Relaxed crystal structures

LiIn2S4 (Fd-3m), relaxed in r2SCAN+rVV10:
{"group": "Fd-3m", "origin": 2, "cell": {"a": 10.659}, "sites": [["Li", "8a", 0.125, 0.125, 0.125], ["In", "16d", 0.5, 0.5, 0.5], ["S", "32e", 0.2551, 0.2551, 0.2551]]}

CsIn3F6 (Fm-3m), relaxed in r2SCAN+rVV10:
{"group": "Fm-3m", "cell": {"a": 9.009}, "sites": [["Cs", "4a", 0, 0, 0], ["In", "4b", 0.5, 0.5, 0.5], ["In", "8c", 0.25, 0.25, 0.25], ["F", "24d", 0, 0.25, 0.25]]}

Cs3In5Cl12 (Im-3m), relaxed in r2SCAN+rVV10:
{"group": "Im-3m", "cell": {"a": 10.703}, "sites": [["In", "2a", 0, 0, 0], ["Cs", "6b", 0, 0.5, 0.5], ["In", "8c", 0.25, 0.25, 0.25], ["Cl", "24h", 0, 0.2479, 0.2479]]}

KIn3Cl6 (Pmc21), relaxed in r2SCAN+rVV10:
{"group": "Pmc2_1", "cell": {"a": 10.461, "b": 7.141, "c": 7.621}, "sites": [["K", "2a", 0, 0.7261, 0.05], ["In", "2b", 0.5, 0.7745, 0.9058], ["In", "4c", 0.2489, 0.2505, -0.0235], ["Cl", "2a", 0, 0.8396, 0.4538], ["Cl", "2b", 0.5, 0.6682, 0.4922], ["Cl", "4c", 0.2021, 0.4426, 0.2766], ["Cl", "4c", 0.29, 0.0597, 0.6729]]}

Na3In5F12 (Im-3), relaxed in r2SCAN+rVV10:
{"group": "Im-3", "cell": {"a": 8.509}, "sites": [["In", "2a", 0, 0, 0], ["Na", "6b", 0, 0.5, 0.5], ["In", "8c", 0.25, 0.25, 0.25], ["F", "24g", 0, 0.3153, 0.1923]]}

TlIn3F6 (P4/mmm), relaxed in r2SCAN+rVV10:
{"group": "P4/mmm", "cell": {"a": 4.429, "c": 8.929}, "sites": [["Tl", "1a", 0, 0, 0], ["In", "1b", 0, 0, 0.5], ["In", "2h", 0.5, 0.5, 0.2491], ["F", "1c", 0.5, 0.5, 0], ["F", "1d", 0.5, 0.5, 0.5], ["F", "4i", 0, 0.5, 0.2271]]}

NaIn2S3 (Immm), relaxed in r2SCAN+rVV10:
{"group": "Immm", "cell": {"a": 3.834, "b": 5.55, "c": 11.732}, "sites": [["Na", "2a", 0, 0, 0], ["In", "4i", 0, 0, 0.3354], ["S", "2d", 0.5, 0, 0.5], ["S", "4j", 0.5, 0, 0.1786]]}

MgInN2 (I-42d), relaxed in r2SCAN+rVV10:
{"group": "I-42d", "cell": {"a": 4.772, "c": 10.113}, "sites": [["Mg", "4a", 0, 0, 0], ["In", "4b", 0, 0, 0.5], ["N", "8d", 0.2394, 0.25, 0.125]]}

ZnInN2 (I-42d), relaxed in r2SCAN+rVV10:
{"group": "I-42d", "cell": {"a": 4.75, "c": 9.544}, "sites": [["Zn", "4a", 0, 0, 0], ["In", "4b", 0, 0, 0.5], ["N", "8d", 0.2227, 0.25, 0.125]]}

ZnIn3N4 (P-43m), relaxed in r2SCAN:
{"group": "P-43m", "cell": {"a": 4.894}, "sites": [["Zn", "1a", 0, 0, 0], ["In", "3c", 0, 0.5, 0.5], ["N", "4e", 0.2403, 0.2403, 0.2403]]}

MgIn3N4 (P-43m), relaxed in r2SCAN:
{"group": "P-43m", "cell": {"a": 4.932}, "sites": [["Mg", "1a", 0, 0, 0], ["In", "3c", 0, 0.5, 0.5], ["N", "4e", 0.2452, 0.2452, 0.2452]]}

MgIn3N4 (P-43m), relaxed in r2SCAN+rVV10:
{"group": "P-43m", "cell": {"a": 4.919}, "sites": [["Mg", "1a", 0, 0, 0], ["In", "3c", 0, 0.5, 0.5], ["N", "4e", 0.245, 0.245, 0.245]]}
